Relaxed crystal structures

BaSi4O9 (P-6c2), relaxed in r2SCAN+rVV10:
{"group": "P-6c2", "cell": {"a": 6.492, "c": 9.361}, "sites": [["Ba", "2a", 0, 0, 0], ["Si", "2c", "1/3", "2/3", 0], ["Si", "6k", 0.454, 0.0326, 0.25], ["O", "6k", 0.4013, 0.2567, 0.25], ["O", "12l", 0.1103, 0.4388, 0.1068]]}

SiC (R3m), relaxed in r2SCAN+rVV10:
{"group": "R3m", "cell": {"a": 3.076, "c": 60.356}, "sites": [["Si", "3a", 0, 0, 0], ["Si", "3a", 0, 0, 0.0834], ["Si", "3a", 0, 0, 0.2083], ["Si", "3a", 0, 0, 0.2917], ["Si", "3a", 0, 0, 0.4584], ["Si", "3a", 0, 0, 0.5833], ["Si", "3a", 0, 0, 0.7084], ["Si", "3a", 0, 0, 0.8333], ["C", "3a", 0, 0, 0.0312], ["C", "3a", 0, 0, 0.1146], ["C", "3a", 0, 0, 0.2395], ["C", "3a", 0, 0, 0.3229], ["C", "3a", 0, 0, 0.4896], ["C", "3a", 0, 0, 0.6147], ["C", "3a", 0, 0, 0.7397], ["C", "3a", 0, 0, 0.8646]]}

SiP (Cmc21), relaxed in r2SCAN+rVV10:
{"group": "Cmc2_1", "cell": {"a": 3.518, "b": 20.508, "c": 13.829}, "sites": [["Si", "4a", 0, 0.0599, 0], ["Si", "4a", 0, 0.1707, 0.0416], ["Si", "4a", 0, 0.202, 0.6129], ["Si", "4a", 0, 0.205, 0.4438], ["Si", "4a", 0, 0.4326, 0.9288], ["Si", "4a", 0, 0.4356, 0.0981], ["P", "4a", 0, 0.0004, 0.6401], ["P", "4a", 0, 0.1138, 0.3521], ["P", "4a", 0, 0.2311, 0.9018], ["P", "4a", 0, 0.3106, 0.6423], ["P", "4a", 0, 0.3444, 0.1897], ["P", "4a", 0, 0.4589, 0.3993]]}
